Relaxed crystal structures

Ag5SiO4 (Pnnm), relaxed in r2SCAN:
{"group": "Pnnm", "cell": {"a": 8.962, "b": 10.036, "c": 6.3}, "sites": [["Ag", "4g", 0.2068, 0.09, 0], ["Ag", "8h", 0.0658, 0.879, 0.2207], ["Ag", "8h", 0.1085, 0.3788, 0.264], ["Si", "4g", 0.2383, 0.6193, 0], ["O", "4g", 0.2638, 0.4562, 0], ["O", "4g", 0.3995, 0.6983, 0], ["O", "8h", 0.1465, 0.6581, 0.2168]]}

Na5AgO4 (C2/m), relaxed in r2SCAN:
{"group": "C2/m", "cell": {"a": 5.475, "b": 10.263, "c": 5.478, "beta": 108.43}, "sites": [["Na", "2a", 0, 0, 0], ["Na", "4g", 0, 0.295, 0], ["Na", "4h", 0, 0.1913, 0.5], ["Ag", "2d", 0, 0.5, 0.5], ["O", "8j", 0.2225, 0.3607, 0.7325]]}

Na5YO4 (Immm), relaxed in r2SCAN:
{"group": "Immm", "cell": {"a": 3.51, "b": 6.306, "c": 12.874}, "sites": [["Na", "2a", 0, 0, 0], ["Na", "8l", 0, 0.2357, 0.3257], ["Y", "2d", 0.5, 0, 0.5], ["O", "4h", 0, 0.2388, 0.5], ["O", "4j", 0.5, 0, 0.3143]]}

Na5YO4 (Pbca), relaxed in r2SCAN:
{"group": "Pbca", "cell": {"a": 10.849, "b": 10.823, "c": 10.727}, "sites": [["Y", "8c", 0.3825, 0.145, 0.3826], ["Na", "8c", 0.3809, 0.3915, 0.1691], ["Na", "8c", 0.1457, 0.368, 0.3979], ["Na", "8c", 0.1215, 0.352, 0.128], ["Na", "8c", 0.1018, 0.1078, 0.3601], ["Na", "8c", 0.3389, 0.1168, 0.0998], ["O", "8c", 0.2565, 0.244, 0.2651], ["O", "8c", 0.4588, 0.0081, 0.2586], ["O", "8c", 0.261, 0.04, 0.4974], ["O", "8c", 0.4909, 0.2509, 0.5142]]}

Ag5GeO4 (P21/c), relaxed in r2SCAN:
{"group": "P2_1/c", "cell": {"a": 6.431, "b": 9.896, "c": 11.027, "beta": 123.98}, "sites": [["Ag", "4e", 0.0716, 0.0843, 0.4106], ["Ag", "4e", 0.2003, 0.6219, 0.4252], ["Ag", "4e", 0.3237, 0.094, 0.8023], ["Ag", "4e", 0.3473, 0.125, 0.0584], ["Ag", "4e", 0.4007, 0.6443, 0.1175], ["Ge", "4e", 0.2468, 0.6133, 0.7587], ["O", "4e", 0.0817, 0.7092, 0.5957], ["O", "4e", 0.1141, 0.6406, 0.861], ["O", "4e", 0.2198, 0.0624, 0.2227], ["O", "4e", 0.4327, 0.1553, 0.6424]]}

Ce5CO4 (I4/m), relaxed in r2SCAN:
{"group": "I4/m", "cell": {"a": 8.014, "c": 5.066}, "sites": [["Ce", "2a", 0, 0, 0], ["Ce", "8h", 0.2001, 0.4008, 0], ["C", "2b", 0, 0, 0.5], ["O", "8h", 0.1047, 0.7027, 0]]}

Li5ScO4 (P2/m), relaxed in r2SCAN:
{"group": "P2/m", "cell": {"a": 5.155, "b": 3.162, "c": 5.363, "beta": 91.56}, "sites": [["Li", "1a", 0, 0, 0], ["Li", "2m", 0.3838, 0, 0.679], ["Li", "2n", 0.3507, 0.5, 0.1482], ["Sc", "1f", 0, 0.5, 0.5], ["O", "2m", 0.2283, 0, 0.3396], ["O", "2n", 0.2538, 0.5, 0.8138]]}

Li5ScO4 (Pbca), relaxed in r2SCAN:
{"group": "Pbca", "cell": {"a": 9.186, "b": 9.266, "c": 9.367}, "sites": [["Sc", "8c", 0.3945, 0.1457, 0.3765], ["Li", "8c", 0.3802, 0.3854, 0.1615], ["Li", "8c", 0.1445, 0.3636, 0.3808], ["Li", "8c", 0.1253, 0.3566, 0.117], ["Li", "8c", 0.1078, 0.1006, 0.3618], ["Li", "8c", 0.3411, 0.1153, 0.0989], ["O", "8c", 0.2513, 0.243, 0.2509], ["O", "8c", 0.47, -0.0065, 0.2469], ["O", "8c", 0.2641, 0.0287, 0.4963], ["O", "8c", 0.5003, 0.2581, 0.5247]]}

Na5YO4 (Pbca), relaxed in HSEsol:
{"group": "Pbca", "cell": {"a": 10.783, "b": 10.749, "c": 10.66}, "sites": [["Y", "8c", 0.382, 0.145, 0.3829], ["Na", "8c", 0.3812, 0.3916, 0.1693], ["Na", "8c", 0.1458, 0.3683, 0.3981], ["Na", "8c", 0.1215, 0.3519, 0.1283], ["Na", "8c", 0.1014, 0.1081, 0.3601], ["Na", "8c", 0.3388, 0.1167, 0.1], ["O", "8c", 0.2569, 0.2442, 0.2658], ["O", "8c", 0.4587, 0.0088, 0.2592], ["O", "8c", 0.2608, 0.0404, 0.4975], ["O", "8c", 0.4905, 0.2505, 0.5137]]}
